Relaxed structures from a DFT study of Mo on Al's site at the antiphase boundary on (110) in RhAl (Pm-3m)

They can include metastable forms and reference structures, such as a clean host or a free molecule. Learned potentials proposed many of the starting structures, and made any amorphous part.

A guest at one site (Al65MoRh66), relaxed in r2SCAN:
132
Lattice="0 8.4251 0 -8.9361 0 0 -1.4894 0.828 23.3657" pbc="T T T"
Rh -8.933 1.666 0.918
Rh -5.955 1.666 0.918
Rh -2.975 1.665 0.918
Al -7.443 3.772 0.922
Al -4.465 3.772 0.921
Al -1.486 3.772 0.922
Rh -8.933 5.879 0.919
Rh -5.954 5.878 0.918
Rh -2.975 5.878 0.919
Al -7.443 7.984 0.921
Al -4.465 7.984 0.921
Al -1.486 7.984 0.922
Al -7.444 1.663 3.031
Al -4.465 1.663 3.027
Al -1.485 1.664 3.031
Rh -8.933 3.771 3.019
Rh -5.954 3.77 3.017
Rh -2.976 3.77 3.016
Al -7.444 5.875 3.032
Al -4.465 5.875 3.029
Al -1.486 5.875 3.032
Rh -8.933 7.982 3.02
Rh -5.955 7.982 3.016
Rh -2.975 7.982 3.016
Rh -8.934 1.661 5.116
Rh -5.953 1.66 5.111
Rh -2.978 1.66 5.111
Al -7.445 3.765 5.138
Al -4.465 3.765 5.136
Al -1.486 3.765 5.138
Rh -8.934 5.873 5.124
Rh -5.955 5.871 5.112
Rh -2.976 5.872 5.113
Al -7.444 7.978 5.137
Al -4.466 7.977 5.131
Al -1.487 7.978 5.137
Rh -8.934 3.738 7.206
Rh -5.955 3.756 7.195
Rh -2.977 3.755 7.196
Rh -8.934 7.987 7.203
Rh -5.952 7.964 7.191
Rh -2.979 7.965 7.191
Al -7.431 1.65 7.26
Al -4.465 1.647 7.267
Al -1.499 1.65 7.261
Al -7.445 5.857 7.268
Al -4.466 5.857 7.266
Al -1.485 5.857 7.267
Rh -8.931 1.591 9.335
Rh -5.954 1.579 9.299
Rh -2.973 1.577 9.301
Rh -8.933 5.793 9.3
Rh -5.949 5.789 9.306
Rh -2.98 5.787 9.304
Al -7.406 7.895 9.337
Al -1.526 7.893 9.337
Al -7.43 3.716 9.37
Al -4.467 3.692 9.378
Al -1.501 3.715 9.37
Al -4.467 7.912 9.376
Mo -8.939 8.828 11.538
Al -5.939 0.459 11.599
Al -2.992 0.458 11.602
Al -8.932 4.664 11.602
Al -5.926 4.664 11.603
Al -3.003 4.664 11.603
Rh -7.45 2.569 11.688
Rh -4.466 2.583 11.699
Rh -1.481 2.568 11.689
Rh -7.449 6.783 11.707
Rh -4.466 6.798 11.701
Rh -1.485 6.78 11.713
Al -8.933 2.519 13.741
Al -5.947 2.516 13.734
Al -2.983 2.516 13.734
Al -5.945 6.726 13.74
Al -2.986 6.725 13.742
Rh -7.435 4.621 13.78
Rh -4.464 4.618 13.803
Rh -1.493 4.618 13.783
Al -8.933 6.712 13.764
Rh -7.445 8.835 13.783
Rh -4.464 8.835 13.804
Rh -1.484 8.835 13.786
Rh -7.44 2.503 15.877
Rh -4.464 2.504 15.887
Rh -1.489 2.502 15.879
Al -8.932 4.608 15.854
Al -5.958 4.61 15.86
Al -2.972 4.609 15.86
Rh -7.44 6.716 15.884
Rh -4.465 6.712 15.887
Rh -1.489 6.716 15.885
Al -8.933 8.824 15.858
Al -5.949 8.822 15.869
Al -2.981 8.822 15.87
Al -8.933 2.501 17.965
Al -5.955 2.501 17.97
Al -2.975 2.501 17.97
Rh -7.444 4.605 17.978
Rh -4.465 4.605 17.98
Rh -1.486 4.605 17.978
Al -8.933 6.711 17.968
Al -5.954 6.712 17.972
Al -2.976 6.711 17.972
Rh -7.445 8.819 17.979
Rh -4.465 8.818 17.983
Rh -1.485 8.819 17.98
Rh -7.444 2.497 20.078
Rh -4.465 2.497 20.08
Rh -1.486 2.498 20.079
Al -8.933 4.604 20.075
Al -5.954 4.604 20.077
Al -2.976 4.604 20.076
Rh -7.444 6.71 20.079
Rh -4.465 6.71 20.08
Rh -1.486 6.71 20.079
Al -8.932 8.816 20.078
Al -5.955 8.817 20.077
Al -2.975 8.817 20.077
Al -8.932 2.496 22.182
Al -5.955 2.496 22.182
Al -2.975 2.496 22.182
Rh -7.444 4.602 22.181
Rh -4.464 4.602 22.182
Rh -1.486 4.602 22.181
Al -8.933 6.708 22.183
Al -5.955 6.708 22.183
Al -2.975 6.708 22.183
Rh -7.443 8.815 22.181
Rh -4.465 8.814 22.182
Rh -1.486 8.814 22.181

A guest at one site (Al65MoRh66), relaxed in r2SCAN:
132
Lattice="0 8.4251 0 -8.9361 0 0 -1.4894 0.828 23.3657" pbc="T T T"
Rh -8.933 1.666 0.921
Rh -5.954 1.666 0.92
Rh -2.975 1.666 0.921
Al -7.443 3.772 0.924
Al -4.465 3.772 0.924
Al -1.486 3.772 0.924
Rh -8.933 5.878 0.92
Rh -5.955 5.878 0.92
Rh -2.976 5.879 0.921
Al -7.443 7.984 0.925
Al -4.466 7.984 0.924
Al -1.487 7.984 0.924
Al -7.444 1.663 3.031
Al -4.466 1.663 3.031
Al -1.487 1.663 3.031
Rh -8.934 3.771 3.017
Rh -5.955 3.77 3.016
Rh -2.975 3.77 3.017
Al -7.444 5.876 3.032
Al -4.466 5.877 3.031
Al -1.487 5.876 3.032
Rh -8.934 7.983 3.017
Rh -5.955 7.984 3.017
Rh -2.975 7.983 3.017
Rh -8.934 1.66 5.113
Rh -5.956 1.661 5.111
Rh -2.976 1.661 5.111
Al -7.445 3.766 5.138
Al -4.466 3.767 5.134
Al -1.487 3.766 5.138
Rh -8.934 5.874 5.114
Rh -5.956 5.874 5.11
Rh -2.977 5.874 5.11
Al -7.445 7.978 5.139
Al -4.466 7.978 5.136
Al -1.486 7.978 5.14
Rh -8.935 3.753 7.196
Rh -5.955 3.757 7.189
Rh -2.978 3.756 7.189
Rh -8.935 7.968 7.202
Rh -5.954 7.968 7.192
Rh -2.979 7.968 7.192
Al -7.444 1.647 7.268
Al -1.487 1.647 7.268
Al -4.467 1.651 7.258
Al -7.444 5.861 7.265
Al -4.466 5.861 7.26
Al -1.486 5.861 7.266
Rh -8.934 1.581 9.306
Rh -5.952 1.581 9.292
Rh -2.978 1.581 9.291
Rh -8.932 5.787 9.303
Rh -5.952 5.792 9.294
Rh -2.978 5.791 9.295
Al -7.436 3.703 9.36
Al -4.468 3.695 9.371
Al -1.496 3.703 9.361
Al -7.438 7.91 9.374
Al -4.467 7.912 9.368
Al -1.495 7.909 9.374
Al -8.933 0.421 11.572
Al -5.937 0.448 11.582
Al -2.99 0.449 11.583
Al -8.932 4.691 11.584
Al -5.94 4.68 11.588
Al -2.988 4.679 11.589
Rh -7.417 2.571 11.675
Rh -4.468 2.586 11.695
Rh -1.511 2.573 11.676
Rh -7.434 6.794 11.702
Rh -4.466 6.795 11.687
Rh -1.498 6.794 11.703
Mo -8.931 2.513 13.673
Al -5.925 2.508 13.741
Al -3.005 2.508 13.739
Al -8.933 6.721 13.724
Al -5.933 6.723 13.726
Al -2.996 6.724 13.726
Rh -7.428 4.616 13.789
Rh -4.464 4.624 13.801
Rh -1.499 4.616 13.791
Rh -7.438 8.83 13.785
Rh -4.464 8.822 13.801
Rh -1.491 8.83 13.788
Rh -7.429 2.5 15.89
Rh -4.463 2.5 15.899
Rh -1.498 2.499 15.89
Al -8.932 4.61 15.87
Al -5.95 4.609 15.869
Al -2.978 4.608 15.869
Rh -7.438 6.712 15.873
Rh -4.463 6.711 15.891
Rh -1.489 6.712 15.874
Al -8.932 8.814 15.871
Al -5.95 8.817 15.866
Al -2.978 8.817 15.867
Al -8.932 2.498 17.974
Al -5.949 2.497 17.987
Al -2.979 2.497 17.987
Rh -7.442 4.604 17.985
Rh -4.465 4.607 17.986
Rh -1.487 4.604 17.985
Al -8.932 6.71 17.968
Al -5.959 6.711 17.973
Al -2.97 6.711 17.974
Rh -7.442 8.816 17.984
Rh -4.465 8.812 17.985
Rh -1.487 8.816 17.985
Rh -7.445 2.496 20.084
Rh -4.465 2.496 20.085
Rh -1.484 2.496 20.085
Al -8.933 4.604 20.081
Al -5.955 4.604 20.082
Al -2.975 4.604 20.083
Rh -7.444 6.709 20.083
Rh -4.465 6.708 20.082
Rh -1.486 6.709 20.083
Al -8.933 8.814 20.08
Al -5.955 8.814 20.082
Al -2.975 8.814 20.083
Al -8.932 2.495 22.188
Al -5.955 2.495 22.186
Al -2.975 2.495 22.187
Rh -7.444 4.602 22.184
Rh -4.465 4.601 22.186
Rh -1.486 4.601 22.185
Al -8.933 6.708 22.185
Al -5.954 6.707 22.185
Al -2.976 6.708 22.185
Rh -7.444 8.814 22.185
Rh -4.465 8.814 22.185
Rh -1.486 8.814 22.186

A guest at one site (Al65MoRh66, net moment 1.9 μB), relaxed in r2SCAN:
132
Lattice="0 8.4251 0 -8.9361 0 0 -1.4894 0.828 23.3657" pbc="T T T"
Rh -8.933 1.666 0.924
Rh -5.955 1.666 0.923
Rh -2.976 1.666 0.924
Al -7.444 3.772 0.927
Al -4.465 3.772 0.927
Al -1.487 3.772 0.927
Rh -8.933 5.879 0.924
Rh -5.955 5.878 0.924
Rh -2.976 5.878 0.924
Al -7.443 7.984 0.93
Al -4.466 7.984 0.929
Al -1.486 7.984 0.929
Al -7.444 1.664 3.034
Al -4.466 1.664 3.034
Al -1.487 1.664 3.034
Rh -8.934 3.771 3.019
Rh -5.955 3.771 3.02
Rh -2.976 3.771 3.02
Al -7.444 5.877 3.035
Al -4.466 5.876 3.035
Al -1.487 5.877 3.034
Rh -8.934 7.984 3.02
Rh -5.954 7.984 3.019
Rh -2.976 7.984 3.02
Rh -8.934 1.663 5.112
Rh -5.956 1.662 5.113
Rh -2.977 1.662 5.112
Al -7.445 3.767 5.141
Al -4.467 3.767 5.141
Al -1.487 3.767 5.142
Rh -8.935 5.875 5.113
Rh -5.956 5.875 5.114
Rh -2.977 5.875 5.113
Al -7.444 7.979 5.14
Al -4.466 7.979 5.14
Al -1.487 7.979 5.14
Rh -8.935 3.757 7.197
Rh -5.956 3.756 7.195
Rh -2.977 3.756 7.195
Rh -8.934 7.969 7.194
Rh -5.956 7.969 7.195
Rh -2.977 7.969 7.194
Al -4.466 1.65 7.262
Al -7.444 1.65 7.264
Al -1.486 1.65 7.263
Al -7.445 5.861 7.267
Al -4.466 5.861 7.264
Al -1.486 5.861 7.267
Rh -8.932 1.577 9.293
Rh -5.951 1.578 9.292
Rh -2.976 1.578 9.291
Rh -8.933 5.791 9.302
Rh -5.954 5.788 9.297
Rh -2.976 5.787 9.296
Al -7.446 3.699 9.38
Al -4.467 3.7 9.376
Al -1.486 3.699 9.381
Al -7.445 7.912 9.374
Al -4.467 7.907 9.371
Al -1.487 7.911 9.374
Al -8.933 0.462 11.585
Al -5.94 0.463 11.573
Al -2.989 0.463 11.574
Al -8.932 4.675 11.601
Al -5.958 4.675 11.595
Al -2.97 4.675 11.596
Rh -7.445 2.585 11.682
Rh -4.465 2.587 11.68
Rh -1.486 2.585 11.683
Rh -7.442 6.802 11.68
Rh -4.466 6.795 11.684
Rh -1.49 6.802 11.681
Al -8.933 2.515 13.714
Al -5.947 2.515 13.709
Al -2.982 2.515 13.71
Al -8.933 6.718 13.712
Al -5.947 6.716 13.712
Al -2.983 6.716 13.713
Rh -7.439 4.617 13.789
Rh -4.465 4.616 13.784
Rh -1.49 4.617 13.791
Rh -7.417 8.826 13.76
Rh -4.465 8.828 13.789
Rh -1.512 8.825 13.761
Mo -8.931 8.82 15.84
Rh -7.417 2.524 15.874
Rh -4.464 2.499 15.882
Rh -1.511 2.523 15.877
Al -8.933 4.605 15.854
Al -5.929 4.605 15.854
Al -2.999 4.606 15.853
Rh -7.421 6.683 15.874
Rh -4.464 6.709 15.883
Rh -1.508 6.684 15.877
Al -5.951 8.817 15.857
Al -2.978 8.817 15.856
Al -8.932 2.49 17.966
Al -5.95 2.498 17.976
Al -2.978 2.499 17.976
Rh -7.441 4.601 17.985
Rh -4.464 4.601 17.989
Rh -1.487 4.6 17.986
Al -8.932 6.712 17.966
Al -5.951 6.704 17.975
Al -2.977 6.704 17.976
Rh -7.418 8.812 18.01
Rh -4.463 8.813 17.989
Rh -1.51 8.813 18.011
Rh -7.443 2.495 20.089
Rh -4.465 2.498 20.086
Rh -1.487 2.495 20.09
Al -8.933 4.6 20.08
Al -5.96 4.601 20.085
Al -2.97 4.601 20.085
Rh -7.443 6.704 20.089
Rh -4.465 6.702 20.086
Rh -1.487 6.705 20.09
Al -8.932 8.813 20.087
Al -5.945 8.813 20.1
Al -2.985 8.813 20.1
Al -8.933 2.495 22.188
Al -5.955 2.495 22.189
Al -2.975 2.496 22.189
Rh -7.444 4.6 22.19
Rh -4.465 4.6 22.188
Rh -1.486 4.6 22.19
Al -8.933 6.705 22.188
Al -5.956 6.705 22.189
Al -2.975 6.705 22.19
Rh -7.445 8.813 22.191
Rh -4.464 8.813 22.192
Rh -1.485 8.813 22.192

A guest at one site (Al65MoRh66, net moment 2.5 μB), relaxed in r2SCAN:
132
Lattice="0 8.4251 0 -8.9361 0 0 -1.4894 0.828 23.3657" pbc="T T T"
Rh -8.934 1.668 0.934
Rh -5.954 1.669 0.933
Rh -2.976 1.67 0.928
Al -7.444 3.772 0.93
Al -4.471 3.772 0.934
Al -1.481 3.772 0.935
Rh -8.934 5.876 0.934
Rh -5.954 5.876 0.933
Rh -2.976 5.874 0.928
Al -7.443 7.985 0.939
Al -4.454 7.985 0.949
Al -1.497 7.985 0.95
Al -7.444 1.666 3.041
Al -4.467 1.666 3.042
Al -1.486 1.667 3.042
Rh -8.933 3.772 3.029
Rh -5.956 3.772 3.028
Rh -2.976 3.772 3.025
Al -7.444 5.876 3.041
Al -4.467 5.875 3.041
Al -1.486 5.875 3.042
Rh -8.932 7.984 3.03
Rh -5.955 7.984 3.029
Rh -2.976 7.984 3.03
Rh -8.934 1.662 5.121
Rh -5.956 1.663 5.12
Rh -2.977 1.663 5.12
Al -7.444 3.767 5.149
Al -4.466 3.767 5.148
Al -1.488 3.767 5.148
Rh -8.934 5.875 5.121
Rh -5.956 5.875 5.12
Rh -2.977 5.875 5.12
Al -7.444 7.98 5.151
Al -4.467 7.98 5.15
Al -1.486 7.98 5.15
Rh -8.935 3.756 7.202
Rh -5.956 3.757 7.202
Rh -2.977 3.757 7.202
Rh -8.934 7.969 7.203
Rh -5.954 7.97 7.202
Rh -2.976 7.969 7.203
Al -7.443 1.65 7.273
Al -1.486 1.65 7.272
Al -4.466 1.65 7.272
Al -7.443 5.862 7.273
Al -4.466 5.862 7.273
Al -1.486 5.862 7.272
Rh -8.933 1.576 9.302
Rh -5.954 1.577 9.302
Rh -2.974 1.577 9.302
Rh -8.932 5.788 9.301
Rh -5.953 5.789 9.303
Rh -2.973 5.789 9.303
Al -7.444 3.699 9.384
Al -4.466 3.699 9.385
Al -1.487 3.699 9.385
Al -7.444 7.911 9.384
Al -4.466 7.912 9.384
Al -1.487 7.911 9.385
Al -8.933 0.461 11.598
Al -5.954 0.462 11.598
Al -2.974 0.461 11.599
Al -8.933 4.675 11.602
Al -5.953 4.673 11.603
Al -2.976 4.674 11.603
Rh -7.446 2.584 11.685
Rh -4.466 2.584 11.685
Rh -1.488 2.585 11.685
Rh -7.444 6.796 11.685
Rh -4.466 6.797 11.683
Rh -1.488 6.796 11.685
Al -8.934 2.512 13.716
Al -5.955 2.513 13.714
Al -2.975 2.512 13.715
Al -8.933 6.721 13.715
Al -5.955 6.72 13.714
Al -2.975 6.721 13.714
Rh -7.443 4.616 13.784
Rh -4.464 4.616 13.788
Rh -1.484 4.616 13.785
Rh -7.445 8.829 13.782
Rh -4.465 8.828 13.779
Rh -1.485 8.828 13.783
Al -8.932 4.605 15.844
Al -5.959 4.605 15.839
Al -2.97 4.605 15.84
Al -8.933 8.818 15.834
Al -5.942 8.818 15.823
Al -2.987 8.818 15.824
Rh -7.442 2.499 15.865
Rh -4.464 2.5 15.87
Rh -1.486 2.499 15.867
Rh -7.442 6.708 15.865
Rh -4.464 6.707 15.87
Rh -1.486 6.708 15.866
Al -5.95 2.499 17.95
Rh -7.416 8.813 17.931
Rh -1.513 8.813 17.933
Al -8.933 2.492 17.96
Al -2.979 2.498 17.951
Rh -7.441 4.601 17.964
Rh -4.466 4.601 17.964
Rh -1.489 4.601 17.966
Al -8.933 6.711 17.96
Al -5.95 6.704 17.95
Al -2.98 6.704 17.951
Rh -4.466 8.813 17.97
Rh -7.415 2.531 20.073
Rh -4.465 2.494 20.077
Rh -1.515 2.53 20.077
Al -8.933 4.6 20.073
Al -5.93 4.6 20.073
Al -3 4.6 20.072
Rh -7.416 6.669 20.073
Rh -4.465 6.706 20.077
Rh -1.514 6.669 20.077
Mo -8.933 8.813 20.07
Al -5.963 8.813 20.074
Al -2.967 8.813 20.074
Al -8.933 2.487 22.18
Al -5.951 2.497 22.192
Al -2.978 2.497 22.192
Rh -7.442 4.6 22.193
Rh -4.464 4.6 22.193
Rh -1.488 4.6 22.194
Al -8.933 6.712 22.181
Al -5.952 6.703 22.192
Al -2.978 6.703 22.192
Rh -7.416 8.812 22.224
Rh -4.464 8.812 22.189
Rh -1.514 8.812 22.226

A guest at one site (Al65MoRh66, net moment 2.5 μB), relaxed in r2SCAN:
132
Lattice="0 8.4251 0 -8.9361 0 0 -1.4894 0.828 23.3657" pbc="T T T"
Rh -2.975 1.666 0.926
Al -7.444 3.767 0.923
Al -4.462 3.775 0.933
Al -1.489 3.775 0.934
Rh -8.935 5.879 0.932
Rh -5.952 5.879 0.931
Rh -2.975 5.879 0.931
Al -7.443 7.99 0.923
Al -4.462 7.982 0.933
Al -1.489 7.981 0.934
Rh -8.961 1.666 0.964
Rh -5.927 1.666 0.963
Al -7.444 1.665 3.05
Rh -8.934 3.774 3.033
Rh -5.954 3.774 3.032
Rh -2.976 3.776 3.028
Al -7.444 5.878 3.04
Al -4.471 5.877 3.044
Al -1.481 5.877 3.045
Rh -8.934 7.982 3.033
Rh -5.954 7.982 3.032
Rh -2.976 7.981 3.028
Al -4.454 1.665 3.06
Al -1.498 1.665 3.06
Rh -8.933 1.663 5.127
Rh -5.956 1.663 5.126
Rh -2.976 1.663 5.128
Rh -8.934 5.875 5.126
Rh -5.957 5.875 5.125
Rh -2.977 5.875 5.122
Al -7.444 3.769 5.151
Al -4.467 3.769 5.152
Al -1.486 3.77 5.152
Al -7.444 7.979 5.151
Al -4.467 7.978 5.152
Al -1.486 7.978 5.153
Rh -8.934 3.757 7.206
Rh -5.955 3.757 7.205
Rh -2.976 3.757 7.206
Rh -8.934 7.97 7.207
Rh -5.956 7.97 7.206
Rh -2.977 7.969 7.206
Al -7.443 1.65 7.279
Al -1.486 1.65 7.279
Al -4.466 1.65 7.278
Al -7.443 5.862 7.277
Al -4.465 5.862 7.276
Al -1.487 5.862 7.275
Rh -8.931 1.576 9.308
Rh -5.952 1.577 9.306
Rh -2.975 1.575 9.307
Rh -8.934 5.789 9.305
Rh -5.953 5.789 9.306
Rh -2.973 5.789 9.306
Al -7.444 3.7 9.388
Al -4.466 3.7 9.388
Al -1.487 3.699 9.389
Al -7.444 7.911 9.39
Al -4.467 7.911 9.389
Al -1.487 7.912 9.389
Al -8.933 0.46 11.607
Al -5.954 0.461 11.605
Al -2.975 0.46 11.606
Al -8.933 4.674 11.605
Al -5.954 4.673 11.605
Al -2.974 4.674 11.606
Rh -7.446 2.584 11.687
Rh -4.466 2.584 11.688
Rh -1.489 2.583 11.688
Rh -7.443 6.796 11.69
Rh -4.467 6.796 11.688
Rh -1.488 6.796 11.689
Al -8.934 2.51 13.715
Al -5.955 2.51 13.715
Al -2.975 2.51 13.717
Al -8.933 6.723 13.718
Al -5.954 6.723 13.719
Al -2.976 6.723 13.718
Rh -7.443 4.615 13.788
Rh -4.464 4.616 13.788
Rh -1.485 4.615 13.789
Rh -7.443 8.828 13.788
Rh -4.465 8.828 13.788
Rh -1.485 8.828 13.789
Al -8.933 4.606 15.843
Al -5.955 4.607 15.842
Al -2.974 4.607 15.842
Al -8.933 8.816 15.843
Al -5.955 8.815 15.842
Al -2.974 8.816 15.842
Rh -7.444 2.497 15.867
Rh -4.465 2.497 15.866
Rh -1.485 2.497 15.869
Rh -7.443 6.71 15.869
Rh -4.464 6.71 15.873
Rh -1.484 6.709 15.869
Al -8.933 2.495 17.945
Al -5.943 2.495 17.934
Al -2.987 2.495 17.935
Al -5.959 6.708 17.949
Rh -7.443 4.603 17.961
Rh -4.465 4.604 17.967
Rh -1.487 4.603 17.963
Al -8.933 6.707 17.954
Al -2.97 6.707 17.95
Rh -7.443 8.811 17.961
Rh -4.465 8.809 17.967
Rh -1.487 8.811 17.962
Rh -7.416 2.494 20.03
Rh -1.514 2.493 20.032
Rh -4.466 2.494 20.068
Al -8.933 4.595 20.071
Al -5.951 4.603 20.06
Al -2.979 4.603 20.061
Rh -7.442 6.706 20.062
Rh -4.466 6.706 20.063
Rh -1.489 6.706 20.064
Al -8.933 8.818 20.071
Al -5.951 8.81 20.061
Al -2.979 8.81 20.061
Mo -8.933 2.494 22.18
Al -5.964 2.494 22.18
Al -2.966 2.494 22.18
Rh -7.416 4.638 22.178
Rh -4.465 4.6 22.18
Rh -1.514 4.638 22.182
Al -8.933 6.706 22.18
Al -5.93 6.707 22.181
Al -3 6.706 22.18
Rh -7.416 8.775 22.178
Rh -4.465 8.813 22.18
Rh -1.514 8.775 22.182
